Relaxed structures from a DFT study of an adatom of N on free-standing monolayer 2H-MoSe2

They can include metastable forms and reference structures, such as a clean host or a free molecule. Learned potentials proposed many of the starting structures, and made any amorphous part.

A slab (Mo36NSe72, charge -2, net moment 1 μB), relaxed in r2SCAN+rVV10:
109
Lattice="19.822 0 0 -9.911 17.1663 0 0 0 19" pbc="T T F"
Se 6.625 1.911 7.615
Se 9.937 1.914 7.625
Se 1.644 4.791 7.642
Se 4.966 4.783 7.616
Se 8.283 4.784 7.625
Se -0.022 7.616 7.648
Se 3.291 7.634 7.615
Se 6.623 7.65 7.627
Se -1.671 10.474 7.645
Se 1.627 10.478 7.621
Se 4.932 10.478 7.624
Se -3.314 13.336 7.646
Se -0.016 13.333 7.619
Se -4.93 16.197 7.644
Se -1.641 16.202 7.617
Se 1.651 16.201 7.625
Se 3.305 1.915 7.656
Se 13.253 1.907 7.679
Se -1.657 4.727 7.721
Se 11.588 4.777 7.654
Se 14.885 4.752 7.696
Se -3.312 7.61 7.674
Se 13.218 7.635 7.678
Se 9.928 7.654 7.657
Se -4.971 10.489 7.676
Se 8.272 10.528 7.685
Se 11.555 10.522 7.698
Se 3.287 13.341 7.65
Se 6.548 13.322 7.651
Se -6.619 13.358 7.698
Se 4.95 16.189 7.683
Se 0.002 1.902 7.753
Se 16.547 1.861 7.759
Se 9.892 13.417 7.784
Se -8.25 16.229 7.765
Se 8.337 16.215 8.04
Mo 3.396 0.001 9.329
Mo 6.641 0.002 9.276
Mo 1.676 2.938 9.329
Mo 4.987 2.88 9.273
Mo 8.275 2.866 9.272
Mo 11.572 2.864 9.304
Mo 0.008 5.736 9.327
Mo 3.314 5.745 9.278
Mo 6.619 5.734 9.272
Mo 9.924 5.732 9.298
Mo 13.221 5.721 9.332
Mo -4.949 8.581 9.332
Mo -1.659 8.579 9.314
Mo 1.641 8.581 9.285
Mo 4.939 8.572 9.276
Mo 8.261 8.592 9.306
Mo 11.566 8.594 9.333
Mo -3.301 11.437 9.312
Mo -0.013 11.434 9.287
Mo 3.271 11.416 9.286
Mo 6.543 11.417 9.312
Mo -4.93 14.295 9.323
Mo -1.648 14.294 9.283
Mo 1.616 14.289 9.285
Mo 4.916 14.269 9.34
Mo 3.269 17.142 9.31
Mo 0.001 17.163 9.274
Mo -1.634 2.86 9.429
Mo 14.881 2.86 9.367
Mo -3.304 5.726 9.354
Mo -6.597 11.448 9.352
Mo 9.918 11.461 9.37
Mo 8.081 14.137 9.439
Mo -8.178 14.326 9.422
Mo 6.475 17.139 9.435
Mo 0.216 0.133 9.57
Se 6.632 1.917 10.927
Se 9.909 1.904 10.936
Se 4.975 4.784 10.927
Se 8.262 4.771 10.932
Se 3.3 7.633 10.939
Se 6.599 7.629 10.937
Se 1.629 10.476 10.946
Se -0.017 13.337 10.946
Se -1.637 16.21 10.934
Se 1.608 16.194 10.948
Se 3.364 1.948 10.953
Se 13.194 1.894 10.976
Se -1.639 4.81 11.023
Se 1.691 4.83 10.976
Se 11.556 4.766 10.966
Se 14.862 4.774 11.009
Se -3.298 7.641 10.993
Se 0.006 7.646 10.967
Se 9.903 7.63 10.966
Se 13.215 7.632 10.986
Se 4.903 10.444 10.952
Se -4.938 10.486 10.988
Se -1.648 10.489 10.963
Se 8.232 10.485 10.976
Se 11.566 10.492 11.009
Se -6.537 13.334 11.035
Se -3.276 13.346 10.964
Se 3.237 13.314 10.954
Se 9.911 13.384 11.04
Se -4.872 16.215 10.971
Se 4.812 16.17 11.035
Se 16.513 1.893 11.064
Se 0.107 2.079 11.094
Se 6.452 13.21 11.071
Se -8.044 16.222 11.075
Se 7.799 15.915 11.311
N 9.321 16.774 11.385

A slab (Mo36NSe72, charge -2, net moment 1 μB), relaxed in r2SCAN+rVV10:
109
Lattice="19.822 0 0 -9.911 17.1663 0 0 0 19" pbc="T T F"
Se 0.001 1.928 7.009
Se 3.3 1.904 7.037
Se 6.609 1.905 7.041
Se 9.914 1.905 7.042
Se 13.221 1.904 7.037
Se 16.522 1.928 7.013
Se -1.651 4.772 7.041
Se 1.652 4.773 7.039
Se 4.956 4.77 7.041
Se 8.261 4.768 7.043
Se 11.568 4.767 7.043
Se 14.87 4.773 7.039
Se -3.3 7.63 7.047
Se 0.001 7.632 7.046
Se 3.303 7.63 7.045
Se 6.608 7.631 7.042
Se 9.914 7.632 7.043
Se 13.218 7.63 7.046
Se -4.951 10.49 7.047
Se -1.651 10.489 7.05
Se 1.651 10.489 7.047
Se 4.952 10.49 7.041
Se 8.26 10.496 7.038
Se 11.57 10.489 7.04
Se -6.603 13.349 7.042
Se -3.3 13.348 7.046
Se 0 13.349 7.047
Se 3.301 13.349 7.042
Se 6.589 13.341 7.012
Se 9.932 13.343 7.013
Se -8.24 16.2 7.01
Se -4.95 16.208 7.038
Se -1.651 16.209 7.045
Se 1.65 16.207 7.04
Se 4.938 16.2 7.012
Se 8.259 16.212 7.041
Mo 0.034 0.019 8.652
Mo 16.486 0.017 8.653
Mo -1.647 2.855 8.685
Mo 1.641 2.862 8.685
Mo 4.955 2.86 8.691
Mo 8.261 2.859 8.695
Mo 11.568 2.857 8.693
Mo 14.877 2.862 8.686
Mo -3.302 5.722 8.697
Mo 0.001 5.723 8.697
Mo 3.304 5.721 8.696
Mo 6.608 5.723 8.695
Mo 9.914 5.722 8.696
Mo 13.22 5.721 8.697
Mo -4.952 8.583 8.702
Mo -1.65 8.582 8.703
Mo 1.653 8.583 8.701
Mo 4.956 8.584 8.697
Mo 8.26 8.587 8.693
Mo 11.565 8.586 8.698
Mo -6.606 11.442 8.698
Mo -3.302 11.444 8.703
Mo 0.002 11.443 8.703
Mo 3.303 11.444 8.698
Mo 6.603 11.453 8.687
Mo 9.919 11.452 8.687
Mo -8.261 14.31 8.685
Mo -4.952 14.305 8.697
Mo -1.65 14.303 8.701
Mo 1.652 14.303 8.698
Mo 4.961 14.306 8.686
Mo 8.258 14.267 8.654
Mo -6.611 17.154 8.685
Mo -3.304 17.165 8.696
Mo 0.003 17.164 8.697
Mo 3.309 17.157 8.687
Se -0.002 1.89 10.342
Se 3.295 1.901 10.337
Se 6.606 1.906 10.348
Se 9.916 1.907 10.349
Se 13.226 1.901 10.341
Se 16.525 1.89 10.341
Se -1.65 4.757 10.346
Se 1.651 4.761 10.348
Se 4.956 4.765 10.348
Se 8.26 4.768 10.348
Se 11.567 4.764 10.349
Se 6.611 7.632 10.349
Se 9.911 7.633 10.349
Se 4.961 10.497 10.35
Se 8.261 10.502 10.341
Se -6.615 13.357 10.346
Se 3.314 13.356 10.348
Se 6.621 13.363 10.344
Se 9.901 13.365 10.342
Se -8.274 16.218 10.342
Se -4.961 16.214 10.349
Se 1.661 16.212 10.349
Se 4.973 16.217 10.343
Se 8.259 16.212 10.333
Se 14.872 4.762 10.35
Se -3.301 7.625 10.356
Se 0.002 7.627 10.356
Se 3.306 7.628 10.352
Se 13.215 7.628 10.353
Se -4.956 10.492 10.356
Se -1.651 10.489 10.357
Se 1.656 10.49 10.356
Se 11.561 10.496 10.351
Se -3.304 13.352 10.356
Se 0.003 13.352 10.356
Se -1.652 16.213 10.352
N 8.256 16.211 11.991

A slab (Mo36NSe72, charge -2, net moment 1 μB), relaxed in r2SCAN+rVV10:
109
Lattice="19.822 0 0 -9.911 17.1663 0 0 0 19" pbc="T T F"
Se 9.911 1.904 7.644
Se 4.943 4.743 7.645
Se 8.253 4.749 7.622
Se 11.568 4.749 7.622
Se 14.878 4.743 7.646
Se -3.302 7.638 7.6
Se 0 7.635 7.624
Se 3.301 7.638 7.599
Se 6.602 7.612 7.597
Se 9.911 7.609 7.594
Se 13.22 7.612 7.598
Se -4.947 10.493 7.59
Se -1.649 10.508 7.597
Se 1.648 10.508 7.597
Se 4.946 10.493 7.59
Se 8.255 10.483 7.585
Se 11.567 10.482 7.585
Se -6.586 13.349 7.612
Se 6.585 13.349 7.612
Se -3.302 13.372 7.62
Se 0 13.371 7.618
Se 3.301 13.372 7.62
Se 9.911 13.357 7.619
Se -1.66 16.228 7.644
Se 1.66 16.228 7.644
Se 3.264 1.909 7.722
Se 6.587 1.901 7.663
Se 13.234 1.901 7.663
Se 16.557 1.909 7.723
Se -1.645 4.786 7.65
Se 1.644 4.786 7.65
Se -8.268 16.222 7.724
Se -4.981 16.233 7.679
Se 4.98 16.233 7.679
Se 8.268 16.222 7.724
Se -0.001 1.846 7.96
Mo -4.956 8.592 9.247
Mo 4.956 8.592 9.247
Mo 8.258 8.576 9.242
Mo 11.563 8.576 9.242
Mo -6.598 11.427 9.248
Mo 6.598 11.427 9.248
Mo 9.911 11.421 9.242
Mo 9.91 0 9.299
Mo 4.952 2.857 9.332
Mo 8.257 2.86 9.297
Mo 11.564 2.86 9.298
Mo 14.87 2.857 9.332
Mo 6.608 5.718 9.273
Mo 9.911 5.712 9.265
Mo 13.214 5.718 9.273
Mo -3.308 5.76 9.281
Mo -0.001 5.756 9.309
Mo 3.308 5.76 9.28
Mo -1.658 8.612 9.258
Mo 1.657 8.612 9.258
Mo -3.3 11.449 9.256
Mo 3.299 11.449 9.256
Mo 0 11.453 9.26
Mo 8.215 14.25 9.292
Mo -8.215 14.25 9.292
Mo -4.946 14.295 9.292
Mo -1.649 14.311 9.283
Mo 1.649 14.311 9.283
Mo 4.945 14.294 9.292
Mo -3.302 17.161 9.318
Mo 3.301 17.161 9.318
Mo -1.702 2.988 9.4
Mo 1.701 2.986 9.4
Mo -6.605 17.153 9.386
Mo 6.604 17.152 9.386
Mo 9.91 16.976 9.52
Se 4.961 4.796 10.946
Se 8.261 4.779 10.933
Se 11.56 4.779 10.933
Se 14.86 4.796 10.946
Se 6.609 7.64 10.905
Se 9.911 7.631 10.901
Se 13.212 7.64 10.905
Se -3.316 7.675 10.919
Se 0 7.687 10.925
Se 3.315 7.675 10.918
Se -4.953 10.487 10.907
Se -1.652 10.508 10.916
Se 1.651 10.508 10.916
Se 4.952 10.486 10.906
Se 8.259 10.474 10.896
Se 11.562 10.474 10.896
Se -6.578 13.296 10.94
Se -3.293 13.337 10.933
Se 0 13.346 10.93
Se 3.292 13.337 10.933
Se 6.577 13.296 10.94
Se 9.911 13.295 10.918
Se 3.307 1.917 11.024
Se 6.617 1.91 10.971
Se 9.911 1.909 10.952
Se 13.204 1.91 10.971
Se 16.515 1.917 11.024
Se -1.693 4.91 11.003
Se 1.693 4.909 11.002
Se -8.176 16.059 11.033
Se 8.176 16.059 11.033
Se -4.925 16.18 10.988
Se -1.643 16.204 10.956
Se 1.642 16.204 10.956
Se 4.924 16.18 10.989
Se 0 2.436 11.294
N -0.003 0.688 11.415

A slab (Mo36NSe72, charge -2, net moment 3 μB), relaxed in r2SCAN+rVV10:
109
Lattice="19.822 0 0 -9.911 17.1663 0 0 0 19" pbc="T T F"
Se 6.636 1.927 7.647
Se -0.02 13.321 7.647
Se -1.635 16.198 7.632
Se 1.632 16.192 7.649
Se 3.323 1.931 7.705
Se 9.943 1.923 7.653
Se 13.255 1.901 7.72
Se 14.889 4.75 7.738
Se 1.652 4.783 7.705
Se 4.974 4.798 7.663
Se 8.29 4.802 7.664
Se 11.592 4.787 7.694
Se -3.314 7.607 7.719
Se -0.019 7.61 7.695
Se 3.295 7.633 7.667
Se 13.212 7.645 7.722
Se 6.63 7.666 7.679
Se 9.927 7.674 7.708
Se -4.978 10.488 7.716
Se -1.675 10.464 7.679
Se 1.625 10.468 7.663
Se 4.935 10.484 7.682
Se -3.31 13.328 7.672
Se 3.272 13.325 7.693
Se 6.546 13.338 7.731
Se -6.613 13.357 7.741
Se -4.903 16.196 7.664
Se 4.9 16.162 7.702
Se 0.028 1.896 7.816
Se 16.57 1.853 7.829
Se -1.647 4.732 7.761
Se 8.272 10.554 7.752
Se 11.537 10.55 7.757
Se -8.199 16.228 7.801
Se 9.864 13.477 7.887
Se 8.311 16.27 8.139
Mo 6.664 0.003 9.297
Mo 5.003 2.893 9.317
Mo 8.287 2.878 9.303
Mo 11.574 2.867 9.337
Mo 3.323 5.746 9.332
Mo 6.628 5.747 9.319
Mo 9.929 5.743 9.34
Mo 1.639 8.578 9.332
Mo 4.941 8.577 9.329
Mo -3.302 11.434 9.346
Mo -0.02 11.426 9.322
Mo 3.256 11.409 9.335
Mo -1.648 14.293 9.307
Mo 1.599 14.284 9.317
Mo 3.236 17.12 9.347
Mo -0.008 17.162 9.297
Mo 3.447 0.011 9.364
Mo 1.7 2.927 9.398
Mo 14.882 2.862 9.408
Mo -3.297 5.721 9.398
Mo 0.007 5.737 9.38
Mo 13.224 5.73 9.372
Mo -4.953 8.585 9.374
Mo -1.658 8.578 9.355
Mo 8.262 8.61 9.363
Mo 11.566 8.611 9.383
Mo 6.536 11.421 9.384
Mo -6.595 11.453 9.399
Mo 9.908 11.488 9.443
Mo -4.911 14.298 9.354
Mo 4.873 14.262 9.398
Mo -1.589 2.892 9.476
Mo 8.024 14.179 9.542
Mo -8.14 14.352 9.475
Mo 6.348 17.109 9.491
Mo 0.302 0.121 9.616
Se 6.653 1.919 10.956
Se 9.912 1.904 10.964
Se 13.189 1.888 11.007
Se 3.399 1.95 11.002
Se 1.701 4.834 11.03
Se 4.99 4.791 10.976
Se 8.272 4.776 10.973
Se 11.561 4.768 11.003
Se 14.862 4.773 11.05
Se -3.3 7.64 11.032
Se 0.003 7.648 11.015
Se 3.3 7.635 10.99
Se 6.604 7.635 10.991
Se 9.909 7.638 11.015
Se 13.216 7.637 11.031
Se 4.887 10.441 11.009
Se -4.933 10.487 11.03
Se -1.653 10.487 11.001
Se 1.614 10.472 10.992
Se 8.231 10.497 11.044
Se -3.265 13.345 10.995
Se -0.031 13.332 10.977
Se 3.198 13.301 11.003
Se -4.824 16.218 10.999
Se -1.631 16.207 10.96
Se 1.573 16.188 10.981
Se 16.528 1.901 11.092
Se -1.635 4.821 11.08
Se 11.568 10.509 11.064
Se 6.404 13.202 11.149
Se -6.511 13.337 11.08
Se 9.915 13.427 11.107
Se 4.717 16.143 11.114
Se -7.925 16.235 11.137
Se 0.113 2.074 11.161
N 9.349 16.486 11.206
Se 7.666 16 11.368

A slab (Mo36NSe72, net moment 1 μB), relaxed in r2SCAN+rVV10:
109
Lattice="19.822 0 0 -9.911 17.1663 0 0 0 19" pbc="T T F"
Se 8.268 16.218 7.158
Se 0.003 1.894 7.32
Se 3.303 1.906 7.341
Se 9.908 1.905 7.349
Se 13.211 1.906 7.326
Se 16.519 1.908 7.293
Se -1.648 4.771 7.329
Se 1.653 4.764 7.345
Se 11.561 4.767 7.344
Se 14.867 4.769 7.333
Se -3.302 7.631 7.344
Se 0.003 7.629 7.35
Se 6.605 7.627 7.348
Se 9.91 7.627 7.344
Se 13.215 7.629 7.343
Se -4.953 10.491 7.344
Se 4.958 10.491 7.342
Se 8.257 10.487 7.325
Se 11.564 10.49 7.332
Se 3.3 13.349 7.331
Se 6.608 13.349 7.297
Se -6.603 13.353 7.329
Se 9.913 13.351 7.293
Se -8.269 16.221 7.321
Se -4.959 16.215 7.347
Se 1.654 16.214 7.343
Se 4.955 16.215 7.299
Se 6.606 1.906 7.354
Se 4.954 4.766 7.353
Se 8.257 4.766 7.352
Se 3.305 7.627 7.353
Se -1.649 10.492 7.35
Se 1.653 10.49 7.35
Se -3.302 13.354 7.35
Se 0.001 13.353 7.351
Se -1.653 16.214 7.354
Mo 8.262 14.383 8.9
Mo 6.678 17.129 8.902
Mo 9.831 17.12 8.943
Mo 6.602 -0.001 9.01
Mo 9.917 0 9.007
Mo 13.238 0.002 8.982
Mo 1.641 2.845 8.991
Mo 14.875 2.844 8.972
Mo 18.167 2.845 8.968
Mo 4.95 2.857 9.008
Mo 8.259 2.86 9.01
Mo 11.568 2.857 8.998
Mo -0.002 5.713 8.999
Mo 3.3 5.717 9.009
Mo 6.607 5.722 9.01
Mo 9.912 5.722 9.004
Mo 13.218 5.717 8.997
Mo 16.521 5.714 8.992
Mo -4.956 8.582 9
Mo -1.651 8.581 9.005
Mo 1.654 8.582 9.008
Mo 4.959 8.588 9.006
Mo 8.259 8.589 8.997
Mo 11.561 8.587 8.997
Mo -3.305 11.445 9.005
Mo 0.003 11.445 9.008
Mo 13.209 11.45 8.992
Mo 3.311 11.451 8.999
Mo 6.621 11.462 8.981
Mo 9.901 11.459 8.972
Mo -4.964 14.307 9
Mo -1.651 14.307 9.009
Mo 1.663 14.308 8.999
Mo 4.972 14.314 8.965
Mo 11.548 14.31 8.969
Mo -6.626 17.164 8.992
N 8.222 16.189 10.006
Se 16.542 1.837 10.604
Se -0.035 1.857 10.627
Se 13.235 1.9 10.645
Se -1.657 4.742 10.644
Se 14.876 4.744 10.643
Se 8.263 10.511 10.644
Se 11.546 10.51 10.643
Se -6.633 13.359 10.645
Se 3.332 13.367 10.646
Se 6.657 13.416 10.611
Se 9.861 13.406 10.603
Se -8.32 16.206 10.628
Se 5.036 16.221 10.612
Se 3.285 1.897 10.656
Se 6.603 1.906 10.667
Se 9.92 1.907 10.663
Se 1.641 4.749 10.657
Se 4.952 4.765 10.666
Se 8.261 4.769 10.666
Se 11.569 4.765 10.657
Se -3.305 7.62 10.655
Se -0.001 7.621 10.66
Se 3.307 7.63 10.664
Se 6.612 7.637 10.662
Se 9.911 7.636 10.657
Se 13.213 7.628 10.655
Se -4.964 10.493 10.655
Se -1.652 10.49 10.662
Se 1.661 10.495 10.661
Se 4.975 10.512 10.651
Se -3.311 13.354 10.661
Se 0.01 13.356 10.662
Se -4.977 16.212 10.658
Se -1.65 16.214 10.665
Se 1.68 16.217 10.652
Se 8.302 16.236 11.842

A slab (Mo36NSe72, net moment 1 μB), relaxed in HSE06:
109
Lattice="19.6876 0 0 -9.8438 17.05 0 0 0 19" pbc="T T F"
Se 8.211 16.109 7.169
Se 0.002 1.88 7.322
Se 3.281 1.893 7.34
Se 9.841 1.893 7.348
Se 13.121 1.893 7.327
Se 16.408 1.893 7.299
Se -1.638 4.739 7.328
Se 1.641 4.731 7.344
Se 11.483 4.735 7.344
Se 14.766 4.736 7.333
Se -3.28 7.579 7.342
Se 0.002 7.577 7.348
Se 6.56 7.575 7.346
Se 9.843 7.576 7.343
Se 13.124 7.577 7.342
Se -4.92 10.42 7.343
Se -1.639 10.421 7.349
Se 1.641 10.419 7.348
Se 4.924 10.42 7.341
Se 8.201 10.416 7.325
Se 11.484 10.42 7.333
Se -6.559 13.262 7.33
Se -3.281 13.264 7.349
Se 0 13.263 7.349
Se 3.277 13.259 7.33
Se 6.565 13.26 7.3
Se 9.844 13.262 7.298
Se -8.215 16.111 7.324
Se -4.927 16.106 7.347
Se 1.643 16.105 7.343
Se 4.923 16.106 7.305
Se 6.561 1.893 7.352
Se 4.921 4.734 7.351
Se 8.201 4.734 7.35
Se 3.282 7.576 7.351
Se -1.642 16.104 7.353
Mo 8.204 14.288 8.901
Mo 6.634 17.012 8.905
Mo 9.764 17.004 8.941
Mo 3.261 0 8.986
Mo 6.557 0 9.001
Mo 9.85 0 8.998
Mo 13.147 0.003 8.976
Mo 1.631 2.826 8.983
Mo 4.917 2.838 8.999
Mo 8.203 2.84 9.001
Mo 11.49 2.838 8.99
Mo 14.774 2.825 8.967
Mo 18.044 2.828 8.964
Mo -0.003 5.675 8.991
Mo 3.278 5.678 8.999
Mo 6.562 5.683 9
Mo 9.844 5.683 8.996
Mo 13.128 5.679 8.989
Mo 16.409 5.676 8.984
Mo -4.923 8.524 8.992
Mo -1.641 8.523 8.996
Mo 1.642 8.524 8.998
Mo 4.925 8.529 8.996
Mo 8.202 8.53 8.989
Mo 11.482 8.529 8.989
Mo -3.283 11.368 8.996
Mo 0.003 11.368 8.998
Mo 3.288 11.374 8.99
Mo 6.577 11.384 8.973
Mo 9.832 11.381 8.966
Mo 13.12 11.372 8.985
Mo -4.93 14.21 8.993
Mo -1.64 14.21 9
Mo 1.651 14.211 8.991
Mo 4.936 14.215 8.959
Mo 11.471 14.212 8.965
N 8.171 16.082 10.001
Se -0.033 1.849 10.614
Se 16.428 1.83 10.594
Se 3.265 1.886 10.642
Se 9.852 1.894 10.647
Se 13.144 1.888 10.631
Se -1.646 4.713 10.63
Se 1.63 4.718 10.641
Se 4.919 4.733 10.65
Se 8.205 4.737 10.649
Se 11.49 4.733 10.642
Se 14.774 4.713 10.629
Se -3.283 7.569 10.639
Se -0.001 7.57 10.643
Se 3.284 7.578 10.647
Se 6.566 7.584 10.646
Se 9.843 7.584 10.641
Se 13.123 7.577 10.639
Se -4.931 10.422 10.64
Se -1.641 10.419 10.646
Se 1.649 10.424 10.644
Se 4.94 10.439 10.634
Se 8.206 10.438 10.63
Se 11.468 10.438 10.629
Se -6.585 13.267 10.631
Se -3.288 13.263 10.645
Se 0.009 13.266 10.646
Se 3.307 13.274 10.63
Se 6.608 13.321 10.598
Se 9.796 13.312 10.593
Se -8.26 16.095 10.617
Se -4.943 16.103 10.643
Se -1.639 16.104 10.649
Se 1.667 16.108 10.637
Se 4.997 16.108 10.6
Se 6.558 1.893 10.651
Se 8.253 16.124 11.831

A slab (Mo36NSe72, charge +1), relaxed in HSE06:
109
Lattice="19.6876 0 0 -9.8438 17.05 0 0 0 19" pbc="T T F"
Se 3.295 1.902 7.592
Se 6.579 1.9 7.584
Se 9.862 1.902 7.598
Se 13.147 1.899 7.638
Se 1.638 4.744 7.602
Se 4.935 4.747 7.584
Se 8.222 4.747 7.593
Se 11.5 4.741 7.619
Se -3.289 7.564 7.633
Se -0.01 7.57 7.611
Se 3.283 7.583 7.59
Se 6.578 7.59 7.598
Se 9.856 7.589 7.619
Se 13.126 7.578 7.635
Se -4.937 10.419 7.633
Se -1.653 10.412 7.611
Se 1.636 10.417 7.599
Se 4.928 10.423 7.606
Se 8.219 10.436 7.638
Se -3.293 13.256 7.611
Se -0.004 13.258 7.599
Se 3.284 13.263 7.614
Se -4.916 16.097 7.602
Se -1.635 16.101 7.59
Se 1.647 16.106 7.606
Se -0.005 1.892 7.661
Se 16.421 1.855 7.704
Se -1.647 4.71 7.653
Se 14.775 4.718 7.651
Se 11.473 10.437 7.651
Se -6.588 13.268 7.653
Se 6.581 13.277 7.673
Se 9.817 13.293 7.704
Se -8.208 16.099 7.661
Se 4.945 16.111 7.673
Se 8.233 16.12 7.773
Mo 6.576 0.007 9.239
Mo 9.842 0.002 9.246
Mo 8.214 2.848 9.24
Mo 4.941 2.853 9.235
Mo 3.294 5.692 9.239
Mo 6.574 5.689 9.24
Mo 1.641 8.522 9.248
Mo 4.923 8.522 9.246
Mo -1.643 14.21 9.248
Mo 3.313 0.02 9.26
Mo 13.104 0.002 9.284
Mo -1.636 2.832 9.333
Mo 11.488 2.845 9.269
Mo 14.77 2.83 9.317
Mo 1.674 2.859 9.26
Mo 0.005 5.683 9.271
Mo 9.85 5.687 9.261
Mo 13.128 5.681 9.286
Mo 16.407 5.678 9.297
Mo -4.923 8.524 9.285
Mo -1.642 8.522 9.268
Mo 8.208 8.527 9.269
Mo 11.484 8.528 9.286
Mo 6.554 11.348 9.284
Mo -6.566 11.37 9.297
Mo -3.284 11.367 9.268
Mo -0.004 11.364 9.251
Mo 3.275 11.36 9.255
Mo 9.836 11.376 9.317
Mo -8.209 14.216 9.333
Mo -4.919 14.213 9.27
Mo 1.632 14.206 9.255
Mo 4.903 14.197 9.296
Mo 0.076 0.044 9.381
Mo 8.15 14.228 9.376
Mo 6.554 16.994 9.376
Se 3.327 1.92 10.905
Se 6.577 1.904 10.888
Se 9.835 1.895 10.901
Se 13.1 1.896 10.943
Se 4.938 4.744 10.888
Se 8.203 4.736 10.898
Se 11.476 4.736 10.923
Se -1.627 4.756 10.95
Se 1.671 4.757 10.905
Se -3.276 7.585 10.934
Se 0.009 7.583 10.913
Se 3.285 7.576 10.896
Se 6.559 7.57 10.901
Se 9.84 7.57 10.923
Se 13.125 7.577 10.936
Se -4.913 10.42 10.934
Se -1.637 10.421 10.913
Se 1.632 10.412 10.901
Se 4.898 10.392 10.913
Se 8.192 10.396 10.943
Se 3.243 13.239 10.921
Se -6.538 13.262 10.95
Se -3.272 13.266 10.913
Se -0.011 13.258 10.901
Se -4.888 16.119 10.905
Se -1.64 16.107 10.896
Se 1.605 16.095 10.913
Se 16.409 1.89 10.985
Se 0.073 1.991 10.976
Se 14.762 4.741 10.951
Se 11.487 10.413 10.951
Se 6.482 13.178 10.968
Se 9.841 13.265 10.985
Se -8.083 16.118 10.975
Se 4.81 16.075 10.968
N 9.212 16.684 11.291
Se 7.711 15.819 11.417

A slab (Mo36NSe72, net moment 1 μB), relaxed in HSE06:
109
Lattice="19.6876 0 0 -9.8438 17.05 0 0 0 19" pbc="T T F"
Se 3.286 1.897 7.618
Se 6.577 1.897 7.591
Se 9.864 1.9 7.604
Se 1.635 4.749 7.616
Se 4.932 4.747 7.591
Se 8.222 4.747 7.599
Se 11.504 4.742 7.629
Se -3.289 7.562 7.648
Se -0.015 7.568 7.624
Se 3.279 7.585 7.597
Se 6.578 7.592 7.604
Se 9.859 7.592 7.629
Se 13.128 7.579 7.648
Se -4.939 10.421 7.648
Se -1.656 10.41 7.623
Se 1.631 10.416 7.607
Se 4.922 10.423 7.612
Se -3.297 13.253 7.624
Se -0.007 13.254 7.607
Se 3.285 13.263 7.632
Se -4.913 16.091 7.617
Se -1.635 16.096 7.597
Se 1.644 16.1 7.612
Se -0.001 1.879 7.717
Se 13.153 1.899 7.655
Se 16.423 1.853 7.735
Se -1.647 4.698 7.685
Se 14.779 4.72 7.668
Se 8.221 10.441 7.655
Se 11.477 10.439 7.668
Se -6.599 13.274 7.685
Se 6.568 13.271 7.685
Se 9.817 13.296 7.735
Se -8.217 16.109 7.717
Se 4.934 16.102 7.685
Se 8.24 16.124 7.914
Mo 6.581 0.003 9.248
Mo 8.215 2.847 9.244
Mo 4.945 2.855 9.244
Mo 3.294 5.697 9.248
Mo 6.573 5.69 9.244
Mo 3.336 0.008 9.287
Mo 9.84 0 9.251
Mo 11.486 2.845 9.276
Mo 14.771 2.841 9.337
Mo 1.675 2.885 9.287
Mo -3.282 5.683 9.317
Mo 0.007 5.69 9.29
Mo 9.851 5.687 9.267
Mo 13.129 5.683 9.298
Mo -4.921 8.525 9.298
Mo -1.643 8.523 9.282
Mo 1.637 8.524 9.257
Mo 4.92 8.521 9.251
Mo 8.207 8.525 9.276
Mo 11.486 8.528 9.298
Mo 6.541 11.342 9.293
Mo -6.563 11.366 9.317
Mo -3.284 11.365 9.282
Mo -0.007 11.362 9.261
Mo 3.268 11.354 9.264
Mo 9.846 11.371 9.337
Mo -4.912 14.211 9.29
Mo -1.643 14.206 9.257
Mo 1.624 14.203 9.264
Mo 4.894 14.192 9.321
Mo 3.249 17.043 9.293
Mo -1.631 2.835 9.378
Mo 8.144 14.148 9.423
Mo -8.204 14.22 9.378
Mo 6.481 17.028 9.423
Mo 0.119 0.068 9.477
Se 3.336 1.926 10.919
Se 6.581 1.904 10.893
Se 9.834 1.893 10.906
Se 13.095 1.894 10.95
Se 4.939 4.747 10.893
Se 8.203 4.736 10.9
Se 11.474 4.736 10.93
Se 1.679 4.779 10.928
Se -3.276 7.589 10.95
Se 0.009 7.59 10.927
Se 3.285 7.58 10.903
Se 6.557 7.569 10.906
Se 9.838 7.569 10.93
Se 13.125 7.578 10.947
Se -4.909 10.418 10.95
Se -1.637 10.421 10.925
Se 1.628 10.41 10.911
Se 4.89 10.385 10.921
Se 8.188 10.393 10.95
Se 3.232 13.233 10.932
Se -3.266 13.263 10.927
Se -0.014 13.255 10.911
Se -4.866 16.114 10.928
Se -1.637 16.105 10.903
Se 1.595 16.092 10.921
Se 16.393 1.907 11.027
Se 0.098 2.026 11.012
Se 14.758 4.749 10.969
Se -1.627 4.769 10.975
Se 11.492 10.406 10.969
Se 6.466 13.151 10.999
Se 9.848 13.243 11.027
Se -6.526 13.256 10.976
Se -8.04 16.122 11.012
Se 4.779 16.074 10.999
Se 7.695 15.809 11.357
N 9.219 16.689 11.409
